Relaxed surfaces of Sc2Ta3Ge4 (P21/c)

Miller indices refer to the conventional cell with roughly a = 13.3 Å, b = 7.0 Å, c = 6.8 Å, beta = 90.2°. A slab's termination, or an adsorbate's site, needn't be the most stable one. Unless it was free, the lattice is the bulk crystal's, which may come from another functional.

A (100) slab (16 Ge, 8 Sc and 12 Ta atoms), relaxed in r2SCAN:
36
Lattice="6.8247 0 0 0 6.9502 0 0 0 26.9947" pbc="T T F"
Ge 5.34 3.482 7.464
Ge 1.927 6.943 7.464
Sc 6.569 1.278 8.343
Sc 3.157 2.197 8.343
Sc 0.733 4.701 8.319
Sc 4.145 5.724 8.319
Ge 2.819 4.32 10.158
Ge 6.231 6.105 10.158
Ge 4.452 0.96 10.298
Ge 1.039 2.515 10.298
Ta 5.368 3.479 10.395
Ta 1.956 6.946 10.395
Ta 0.805 4.736 11.904
Ta 4.217 5.689 11.904
Ta 6.427 1.152 12.243
Ta 3.014 2.323 12.243
Ge 5.355 3.646 13.011
Ge 1.942 6.779 13.011
Ge 4.598 0.171 13.984
Ge 1.186 3.304 13.984
Ta 3.526 4.627 14.751
Ta 0.114 5.798 14.751
Ta 2.323 1.261 15.09
Ta 5.735 2.214 15.09
Ta 4.585 0.004 16.6
Ta 1.173 3.471 16.6
Ge 5.501 4.435 16.697
Ge 2.089 5.99 16.697
Ge 0.309 0.845 16.837
Ge 3.721 2.63 16.837
Sc 2.395 1.226 18.675
Sc 5.807 2.249 18.675
Sc 3.384 4.753 18.651
Sc 6.796 5.672 18.651
Ge 4.613 0.007 19.53
Ge 1.201 3.468 19.53

A (011) slab (48 Ge, 24 Sc and 36 Ta atoms), relaxed in r2SCAN:
108
Lattice="9.7407 0 0 -0.1991 13.2758 0 0 0 30.1197" pbc="T T F"
Ge 8.806 9.65 7.538
Ge 4.976 9.867 8.422
Ge 2.386 9.782 8.47
Sc 7.064 11.546 8.467
Ge 3.039 1.023 8.619
Ge 8.356 0.851 8.697
Sc 5.675 1.242 8.718
Sc 0.595 11.838 8.671
Ge 2.878 6.072 8.922
Ta 6.946 8.32 8.941
Ge 8.281 6.068 8.951
Ta 0.591 7.964 9.118
Ta 5.497 5.718 9.275
Ta 3.216 3.545 9.394
Ta 8.133 3.518 9.431
Sc 3.621 11.802 9.808
Sc 0.825 1.736 9.953
Ge 8.734 9.98 10.038
Ta 0.674 5.064 10.169
Ta 3.879 8.221 10.219
Ge 5.642 3.346 10.294
Ge 5.951 12.654 10.793
Ta 1.433 9.803 11.103
Ta 6.249 9.922 11.072
Ge 1.394 12.729 11.223
Ge 6.137 7.294 11.262
Ge 1.656 7.101 11.369
Sc 3.96 1.394 11.646
Sc 7.332 1.642 11.628
Ta 4.086 5.445 11.644
Ta 7.4 5.06 11.661
Ge 9.371 3.323 11.848
Ge 2.195 3.422 11.794
Ta 8.793 7.88 11.897
Sc 8.604 11.935 11.851
Ge 3.898 10.038 12.201
Ge 5.662 3.408 12.9
Sc 0.904 1.335 13.422
Ta 0.929 5.431 13.405
Ge 0.163 9.926 13.426
Ta 2.246 8.307 13.539
Ge 7.333 9.905 13.469
Sc 2.181 11.657 13.475
Sc 5.545 11.995 13.49
Ta 5.391 7.946 13.707
Ge 8.061 0.625 13.946
Ge 8.056 6.148 13.945
Ta 3.296 3.506 14.219
Ta 8.15 3.507 14.181
Ge 3.534 0.654 14.263
Ge 3.455 6.173 14.288
Ta 5.689 5.092 14.94
Ge 3.939 9.998 14.864
Sc 5.787 1.726 14.963
Ta 8.812 8.258 15.179
Sc 8.714 11.624 15.156
Ge 0.821 3.352 15.256
Ge 1.305 7.177 15.832
Ta 1.464 9.845 15.901
Ta 6.351 9.843 15.939
Ge 1.226 12.696 15.857
Ge 6.444 7.202 16.174
Ge 6.44 12.725 16.174
Ta 9.11 5.404 16.412
Sc 8.956 1.355 16.629
Sc 2.579 1.693 16.644
Ta 2.514 5.044 16.581
Ge 4.597 3.424 16.694
Ge 7.168 3.445 16.65
Ta 3.831 7.919 16.715
Sc 3.856 12.015 16.698
Ge 8.839 9.942 17.22
Ge 0.862 3.312 17.918
Ta 5.708 5.47 18.223
Sc 5.897 1.415 18.269
Ge 2.565 9.928 18.326
Ge 5.13 10.027 18.272
Ta 0.674 7.905 18.476
Ta 7.1 8.291 18.459
Sc 7.169 11.708 18.492
Sc 0.8 11.957 18.473
Ge 3.104 6.249 18.75
Ge 3.366 0.621 18.896
Ge 8.364 6.056 18.858
Ta 8.252 3.428 19.048
Ta 3.327 3.547 19.016
Ge 8.55 0.697 19.327
Ge 8.858 10.004 19.826
Ta 0.881 5.13 19.9
Ta 4.086 8.287 19.951
Ge 5.767 3.371 20.081
Sc 3.935 11.614 20.167
Sc 1.139 1.548 20.312
Ta 1.544 9.805 20.725
Ta 6.367 9.832 20.688
Ta 9.004 7.632 20.845
Ta 4.169 5.386 21.002
Ta 7.554 5.031 21.178
Ge 1.882 7.278 21.197
Ge 6.22 7.282 21.169
Sc 4.165 1.512 21.448
Sc 8.826 12.108 21.402
Ge 6.145 12.5 21.422
Ge 1.721 12.327 21.501
Ge 2.374 3.568 21.649
Sc 7.437 1.804 21.653
Ge 9.525 3.483 21.698
Ge 5.695 3.7 22.581
